Relaxed point defects in OsI2C2O2 (Pbca)

Each is one defect in a periodic cell, named by the atoms that it adds and removes. Nearby atoms may have rearranged, and its site needn't be the most stable one. Unless it was free, the lattice is the bulk crystal's, which may come from another functional.

Os in place of one O atom (C32I32O31Os17, charge -1, atomic moments summing to 0.9 μB), relaxed in r2SCAN+rVV10:
112
Lattice="0 0 13.5341 -12.9009 0 6.7671 0 -15.2024 0" pbc="T T T"
O -0.108 -8.183 1.461
I -0.282 -4.678 1.793
C -0.7 -1.369 2.244
Os -4.609 -10.263 2.705
Os -1.826 -2.659 2.973
C -3.505 -9.01 3.522
I -3.081 -12.361 3.805
C -2.93 -1.395 3.773
O -2.824 -8.232 4.045
I -3.342 -4.735 4.116
O -3.618 -0.618 4.287
C -7.206 -6.303 4.75
O -6.472 -14.665 4.909
I -6.166 -10.578 4.898
O -6.463 -7.118 5.104
I -0.298 -2.886 5.209
C -5.731 -13.881 5.329
I -6.653 -3.102 5.416
C -0.703 -6.196 5.607
O -9.298 -8.17 5.799
I -9.518 -12.258 5.956
Os -4.597 -12.594 6.051
C -9.987 -8.943 6.318
I -9.844 -4.788 6.341
O -9.851 -0.666 6.324
Os -1.835 -4.929 6.369
C -3.475 -13.856 6.834
C -9.227 -1.504 6.824
Os -11.078 -10.217 7.112
C -2.924 -6.224 7.138
I -3.063 -10.528 7.184
O -2.775 -14.628 7.339
I -3.409 -2.909 7.545
O -3.607 -7.024 7.621
Os -8.233 -2.865 7.61
C -12.236 -8.947 7.829
O -6.51 -8.387 8.085
I -6.13 -12.392 8.285
I -12.597 -12.262 8.284
C -7.056 -1.659 8.398
C -5.758 -9.098 8.601
I -0.315 -4.689 8.604
O -12.871 -0.579 8.583
I -6.916 -5.068 8.794
O -6.301 -0.902 8.845
C -0.712 -1.386 8.997
O -9.241 -14.571 9.258
I -9.525 -10.4 9.331
Os -4.605 -10.312 9.414
O -10.46 -6.813 9.531
C -9.931 -13.768 9.73
I -9.848 -3.022 9.773
Os -1.85 -2.654 9.753
C -3.532 -8.999 10.179
C -9.725 -6.49 10.417
Os -11.034 -12.479 10.494
C -2.938 -1.372 10.547
I -3.066 -12.33 10.616
O -2.858 -8.199 10.676
I -3.393 -4.699 10.902
Os -8.431 -5.087 11.028
O -3.611 -0.582 11.063
C -12.155 -13.755 11.245
I -6.162 -10.479 11.623
I -12.561 -10.419 11.63
O -6.502 -14.585 11.718
O -12.883 -14.544 11.684
O -12.887 -6.972 11.904
O -0.001 -6.986 11.944
C -7.294 -6.472 11.935
I -0.295 -2.894 11.963
C -5.762 -13.793 12.124
I -6.763 -3.03 12.055
O -6.176 -6.782 12.208
Os -9.216 -7.245 12.263
C -0.731 -6.202 12.386
I -9.485 -12.238 12.709
Os -4.625 -12.501 12.835
O -10.029 -0.625 12.936
C -9.937 -8.737 13.014
Os -1.852 -4.918 13.126
I -9.95 -4.714 13.256
C -9.351 -1.403 13.462
C -3.53 -13.768 13.646
Os -10.976 -10.091 13.787
C -2.946 -6.189 13.932
I -3.103 -10.422 13.978
O -2.846 -14.548 14.161
I -3.375 -2.858 14.284
Os -8.256 -2.664 14.287
C -12.123 -8.847 14.514
O -3.618 -6.97 14.46
O -12.883 -8.08 14.948
C -7.077 -1.373 14.905
I -12.603 -12.232 15.042
I -6.191 -12.239 15.031
O -6.501 -8.159 15.189
O -12.87 -0.62 15.316
O -6.31 -0.579 15.257
I -6.743 -4.702 15.444
C -5.752 -8.957 15.565
O -9.199 -14.46 15.895
I -9.521 -10.333 16.076
O -10.226 -6.872 16.33
C -9.893 -13.685 16.408
I -9.728 -2.755 16.579
C -9.481 -6.139 16.827
Os -11.013 -12.447 17.22
Os -8.306 -4.95 17.645
C -12.104 -13.77 17.932
O -12.81 -14.588 18.35
I -12.609 -10.473 18.42

Os in place of one I atom (C32I31O32Os17, charge -3), relaxed in r2SCAN+rVV10:
112
Lattice="0 0 13.5341 -12.9009 0 6.7671 0 -15.2024 0" pbc="T T T"
O -0.322 -8.136 1.345
I -0.173 -4.677 1.715
C -0.593 -1.363 2.109
Os -4.823 -10.278 2.874
Os -1.722 -2.641 2.86
C -3.682 -8.992 3.582
C -2.84 -1.377 3.644
I -3.201 -12.302 3.986
O -2.976 -8.195 4.043
I -3.247 -4.708 4.007
O -3.546 -0.616 4.159
C -7.078 -6.213 4.799
I -0.177 -2.863 5.089
O -6.574 -14.603 5.165
I -6.244 -10.456 5.164
O -6.34 -6.991 5.237
I -6.609 -2.911 5.202
C -0.584 -6.183 5.442
C -5.84 -13.791 5.558
O -9.544 -8.089 5.718
I -9.648 -12.242 6.054
O -9.901 -0.573 6.131
C -10.221 -8.896 6.214
Os -1.707 -4.921 6.237
Os -4.697 -12.515 6.272
I -9.713 -4.659 6.285
C -9.213 -1.346 6.648
Os -11.277 -10.17 7.04
C -2.796 -6.216 7.016
C -3.616 -13.795 7.069
I -3.076 -10.545 7.437
I -3.264 -2.891 7.409
Os -8.127 -2.637 7.439
O -3.495 -6.992 7.512
O -2.953 -14.602 7.577
C -12.457 -8.915 7.708
C -6.956 -1.385 8.164
I -12.708 -12.212 8.377
I -6.313 -12.213 8.423
O -12.755 -0.6 8.421
I -0.174 -4.681 8.454
I -6.646 -4.736 8.568
O -6.19 -0.628 8.589
O -6.676 -8.097 8.814
C -0.586 -1.438 8.913
C -5.922 -8.932 9.147
I -9.734 -10.111 9.3
O -10.201 -6.803 9.371
O -8.981 -14.339 9.467
Os -1.739 -2.701 9.646
Os -4.762 -10.25 9.694
I -9.643 -2.807 9.692
C -9.686 -13.502 9.88
C -9.423 -6.154 9.928
C -2.857 -1.451 10.462
Os -10.885 -12.272 10.567
C -3.815 -9.017 10.675
Os -8.218 -5.007 10.766
I -3.234 -4.812 10.766
I -3.462 -12.422 10.855
O -3.566 -0.7 10.986
O -3.211 -8.218 11.286
C -11.771 -13.651 11.44
C -7.182 -6.394 11.46
O -12.782 -6.929 11.679
I -12.737 -10.543 11.816
I -0.172 -2.973 11.846
O -12.375 -14.536 11.904
O -6.49 -7.207 11.9
I -6.898 -11.002 11.969
I -6.565 -3.108 11.979
O -6.682 -14.945 12.146
O -9.396 -8.376 12.276
C -0.615 -6.275 12.3
Os -9.442 -11.383 12.409
C -5.971 -14.102 12.523
C -9.811 -9.429 12.716
O -9.795 -0.584 12.841
Os -1.728 -4.975 13.029
I -9.694 -4.824 13.034
Os -4.899 -12.738 13.151
C -9.169 -1.418 13.34
C -2.84 -6.228 13.845
C -3.663 -13.878 13.942
Os -11.142 -10.206 13.932
I -3.481 -10.489 14.062
I -3.249 -2.881 14.148
Os -8.136 -2.741 14.152
O -2.925 -14.637 14.43
O -3.542 -6.98 14.376
C -12.153 -8.759 14.509
O -12.774 -7.775 14.719
C -6.978 -1.482 14.877
I -12.59 -12.501 15.063
O -12.71 -0.709 15.23
O -6.723 -8.21 15.314
O -6.226 -0.719 15.318
I -6.39 -12.382 15.413
I -6.628 -4.76 15.373
C -5.987 -9.011 15.717
O -9.219 -14.6 16.045
I -9.662 -10.463 16.165
O -10.05 -6.942 16.325
I -9.685 -2.86 16.388
C -9.922 -13.819 16.543
C -9.329 -6.185 16.815
Os -11.091 -12.603 17.305
Os -8.187 -4.925 17.586
C -12.172 -13.93 18.015
O -12.878 -14.762 18.417
I -12.838 -10.665 18.37
O -12.795 -7.057 18.613

Os in place of one I atom (C32I31O32Os17, charge -2, atomic moments summing to 1 μB), relaxed in r2SCAN+rVV10:
112
Lattice="0 0 13.5341 -12.9009 0 6.7671 0 -15.2024 0" pbc="T T T"
O -0.338 -8.18 1.358
I -0.177 -4.683 1.725
C -0.602 -1.374 2.113
Os -4.799 -10.291 2.828
Os -1.729 -2.649 2.873
C -3.679 -8.999 3.558
C -2.843 -1.38 3.657
I -3.196 -12.314 3.958
O -2.989 -8.199 4.036
I -3.25 -4.709 4.036
O -3.543 -0.613 4.169
C -7.097 -6.215 4.825
O -6.568 -14.607 5.095
I -6.253 -10.48 5.096
I -0.185 -2.845 5.099
I -6.612 -2.91 5.227
O -6.368 -7.001 5.262
C -5.836 -13.803 5.504
C -0.578 -6.163 5.468
O -9.572 -8.117 5.703
I -9.656 -12.272 6.037
O -9.911 -0.576 6.148
Os -4.701 -12.521 6.225
C -10.239 -8.922 6.211
Os -1.705 -4.905 6.26
I -9.722 -4.66 6.308
C -9.222 -1.348 6.667
C -3.611 -13.794 7.026
Os -11.278 -10.204 7.056
C -2.784 -6.201 7.051
I -3.119 -10.522 7.39
I -3.263 -2.876 7.437
O -2.937 -14.589 7.536
Os -8.134 -2.638 7.458
O -3.473 -6.981 7.557
C -12.468 -8.954 7.727
C -6.967 -1.389 8.195
I -12.677 -12.253 8.396
I -6.32 -12.249 8.379
O -12.767 -0.61 8.422
I -0.163 -4.652 8.469
I -6.652 -4.727 8.59
O -6.203 -0.638 8.633
O -6.622 -8.118 8.664
C -0.598 -1.408 8.945
C -5.9 -8.951 9.048
I -9.711 -10.14 9.268
O -10.219 -6.794 9.418
O -8.98 -14.329 9.525
Os -4.79 -10.281 9.68
I -9.645 -2.793 9.714
Os -1.736 -2.687 9.673
C -9.695 -13.504 9.94
C -9.435 -6.137 9.958
C -2.859 -1.446 10.495
Os -10.901 -12.272 10.613
C -3.8 -9.04 10.62
I -3.408 -12.445 10.801
Os -8.222 -4.993 10.788
I -3.224 -4.807 10.785
O -3.568 -0.699 11.024
O -3.177 -8.24 11.202
C -11.812 -13.633 11.483
C -7.171 -6.382 11.455
O -0.012 -14.762 11.651
O -12.769 -6.91 11.713
I -12.748 -10.503 11.777
I -6.748 -10.884 11.909
O -6.466 -7.204 11.857
I -0.172 -2.958 11.869
O -12.427 -14.504 11.955
I -6.558 -3.103 12.004
O -6.664 -14.912 12.071
C -0.608 -6.265 12.311
C -5.968 -14.06 12.441
O -9.286 -8.449 12.381
Os -9.425 -11.447 12.5
C -9.787 -9.461 12.814
O -9.776 -0.573 12.865
Os -1.724 -4.969 13.045
Os -4.895 -12.688 13.074
I -9.695 -4.804 13.059
C -9.155 -1.409 13.365
C -3.688 -13.854 13.862
Os -11.188 -10.249 13.926
C -2.835 -6.228 13.853
I -3.406 -10.515 14.045
I -3.256 -2.889 14.172
Os -8.127 -2.735 14.178
O -2.941 -14.592 14.357
O -3.535 -6.989 14.372
C -12.184 -8.786 14.515
O -12.796 -7.812 14.761
C -6.961 -1.48 14.898
I -12.667 -12.44 15.088
O -6.696 -8.234 15.234
I -6.368 -12.389 15.339
O -12.734 -0.66 15.272
O -6.203 -0.714 15.323
I -6.632 -4.763 15.403
C -5.959 -9.027 15.651
O -9.261 -14.585 15.994
I -9.677 -10.493 16.153
O -10.06 -6.927 16.335
I -9.678 -2.841 16.412
C -9.969 -13.82 16.51
C -9.341 -6.172 16.83
Os -11.125 -12.607 17.298
Os -8.197 -4.918 17.61
C -12.206 -13.934 18.012
I -12.832 -10.659 18.4
O -12.791 -7.051 18.626

C in place of one I atom (C33I31O32Os16, charge +1), relaxed in r2SCAN+rVV10:
112
Lattice="0 0 13.5341 -12.9009 0 6.7671 0 -15.2024 0" pbc="T T T"
I -0.183 -4.684 1.551
O -0.238 -8.326 1.903
C -0.641 -1.341 1.969
Os -1.742 -2.651 2.696
Os -4.76 -10.266 2.996
C -2.862 -1.397 3.496
C -3.657 -8.997 3.793
I -3.268 -4.717 3.848
O -3.558 -0.634 4.02
I -3.226 -12.332 4.111
O -2.961 -8.221 4.299
O -0.295 -14.43 4.422
C -7.064 -6.229 4.482
O -6.343 -7.031 4.907
I -6.617 -2.933 4.948
I -0.194 -2.876 4.911
O -6.597 -14.616 5.21
I -6.298 -10.528 5.215
C -0.624 -6.202 5.366
C -5.855 -13.837 5.64
O -9.955 -0.621 5.797
I -9.704 -4.738 6.009
Os -1.743 -4.909 6.088
O -9.327 -8.337 6.162
C -9.275 -1.401 6.32
Os -4.723 -12.55 6.365
I -9.682 -12.43 6.376
C -10.067 -9.073 6.623
C -2.849 -6.175 6.888
C -3.604 -13.814 7.149
Os -8.182 -2.658 7.143
I -3.272 -2.858 7.265
O -3.539 -6.953 7.398
I -3.182 -10.486 7.498
Os -11.193 -10.423 7.638
O -2.898 -14.583 7.651
C -7.059 -1.364 7.863
C -12.38 -9.11 8.306
I -6.639 -4.664 8.345
I -0.173 -4.67 8.282
O -6.338 -0.564 8.291
O -12.835 -0.525 8.313
I -6.247 -12.297 8.59
O -6.506 -8.169 8.569
O -0.116 -8.195 8.612
C -0.626 -1.389 8.824
C -11.616 -11.676 8.97
C -5.788 -8.964 9.011
O -10.05 -6.9 9.181
I -9.716 -2.82 9.385
O -9.158 -14.427 9.531
Os -1.744 -2.703 9.511
Os -4.69 -10.271 9.749
C -9.344 -6.144 9.71
I -9.4 -10.182 9.765
C -9.874 -13.625 9.929
C -2.857 -1.457 10.336
Os -8.22 -4.915 10.53
Os -11.084 -12.314 10.635
C -3.562 -9.024 10.551
I -3.247 -4.812 10.629
I -3.204 -12.358 10.914
O -3.547 -0.684 10.853
C -12.4 -13.628 10.983
O -2.849 -8.271 11.064
C -7.118 -6.228 11.25
O -12.801 -7.006 11.717
O -6.404 -7.037 11.672
I -0.166 -3.02 11.687
I -6.639 -2.93 11.713
O -0.101 -14.781 11.878
O -6.62 -14.592 11.954
I -12.677 -10.489 11.973
I -6.241 -10.48 11.971
C -0.63 -6.328 12.24
C -5.882 -13.816 12.397
O -9.978 -0.632 12.565
I -9.734 -4.721 12.778
Os -1.746 -4.992 12.891
O -9.309 -8.283 12.981
Os -4.747 -12.548 13.145
I -9.723 -12.443 13.087
C -9.294 -1.403 13.097
C -10.03 -9.048 13.464
C -2.888 -6.216 13.709
C -3.663 -13.834 13.943
Os -8.194 -2.658 13.916
I -3.252 -2.873 13.982
Os -11.182 -10.298 14.234
O -3.602 -6.969 14.226
I -3.182 -10.524 14.34
O -2.981 -14.619 14.451
C -7.068 -1.364 14.636
C -12.293 -8.985 14.945
I -6.635 -4.672 15.089
O -6.343 -0.567 15.062
O -12.798 -0.579 15.196
I -6.315 -12.278 15.341
O -6.614 -8.196 15.348
I -12.767 -12.255 15.467
C -5.882 -8.978 15.787
O -9.972 -6.978 15.98
O -9.334 -14.517 16.242
I -9.708 -2.855 16.165
I -9.732 -10.447 16.528
C -9.287 -6.194 16.49
C -10.045 -13.781 16.78
Os -8.184 -4.932 17.296
Os -11.188 -12.587 17.644
C -12.28 -13.955 18.282
O -12.799 -7.157 18.657
I -12.83 -10.786 19.043

C in place of one I atom (C33I31O32Os16, charge -1), relaxed in r2SCAN+rVV10:
112
Lattice="0 0 13.5341 -12.9009 0 6.7671 0 -15.2024 0" pbc="T T T"
I -0.174 -4.683 1.63
O -0.169 -8.279 1.726
C -0.621 -1.343 1.914
Os -1.724 -2.612 2.723
Os -4.784 -10.258 2.942
C -2.836 -1.334 3.492
C -3.72 -8.94 3.716
I -3.245 -4.653 3.912
O -3.536 -0.568 4.005
I -3.204 -12.271 4.082
O -0.283 -14.393 4.156
O -3.076 -8.11 4.202
C -7.067 -6.25 4.619
O -6.335 -7.043 5.042
I -0.203 -2.749 4.969
I -6.6 -2.952 5.079
O -6.516 -14.646 5.174
I -6.313 -10.528 5.164
C -0.5 -6.046 5.315
I -0.152 -10.172 5.352
C -5.808 -13.831 5.597
O -9.429 -8.268 5.915
O -9.967 -0.668 5.944
Os -1.683 -4.851 6.118
I -9.663 -12.456 6.217
I -9.689 -4.743 6.156
Os -4.712 -12.522 6.33
C -10.132 -9.037 6.415
C -9.259 -1.416 6.472
C -2.744 -6.173 6.886
C -3.592 -13.778 7.118
I -3.259 -2.866 7.344
Os -8.149 -2.671 7.284
Os -11.146 -10.346 7.439
O -3.424 -6.964 7.387
I -3.224 -10.444 7.514
O -2.901 -14.562 7.62
C -6.988 -1.391 7.974
C -12.305 -9.069 8.12
O -12.82 -0.584 8.165
I -0.136 -4.641 8.328
O -6.208 -0.629 8.362
I -6.291 -12.295 8.518
I -6.625 -4.695 8.479
O -6.513 -8.134 8.573
O -0.181 -8.135 8.736
C -11.609 -11.717 8.841
C -0.619 -1.396 8.897
C -5.837 -8.965 9.018
O -8.913 -14.663 9.198
O -10.099 -6.86 9.317
I -9.678 -2.814 9.525
I -9.421 -10.208 9.581
Os -1.732 -2.714 9.587
Os -4.765 -10.292 9.747
C -9.541 -13.879 9.8
C -9.368 -6.136 9.847
Os -10.858 -12.574 10.234
C -2.85 -1.478 10.419
C -3.655 -9.055 10.583
C -12.292 -13.696 10.657
Os -8.211 -4.929 10.668
I -3.212 -4.852 10.686
I -3.261 -12.391 10.873
O -3.548 -0.711 10.935
O -2.965 -8.291 11.117
C -7.129 -6.263 11.381
O -12.618 -6.738 11.587
O -0.111 -14.826 11.774
O -6.421 -7.079 11.798
I -6.61 -2.955 11.849
I -0.146 -3.045 11.755
I -6.343 -10.584 11.948
O -6.618 -14.677 11.991
C -0.615 -6.351 12.304
C -5.896 -13.874 12.411
O -9.972 -0.634 12.754
I -9.893 -12.268 12.911
O -9.515 -8.2 12.861
I -9.727 -4.703 12.909
Os -1.729 -5.013 12.964
Os -4.769 -12.581 13.126
C -9.267 -1.398 13.259
C -10.218 -8.964 13.385
C -2.865 -6.236 13.79
C -3.661 -13.84 13.928
I -3.249 -2.891 14.029
Os -8.158 -2.667 14.057
Os -11.328 -10.206 14.19
I -3.208 -10.531 14.279
O -3.579 -6.983 14.314
O -2.968 -14.619 14.433
C -7.018 -1.384 14.771
C -12.381 -8.923 15.019
I -6.635 -4.712 15.223
O -6.275 -0.599 15.188
I -6.33 -12.299 15.328
O -6.677 -8.22 15.301
O -12.785 -0.6 15.255
I -12.844 -12.272 15.371
C -5.934 -9.002 15.729
O -9.392 -14.56 16.075
O -10.015 -6.962 16.131
I -9.677 -2.847 16.305
I -9.752 -10.503 16.41
C -10.09 -13.816 16.627
C -9.309 -6.197 16.638
Os -8.182 -4.947 17.437
Os -11.216 -12.634 17.516
C -12.295 -13.993 18.17
O -12.793 -7.171 18.691
I -12.85 -10.836 18.928
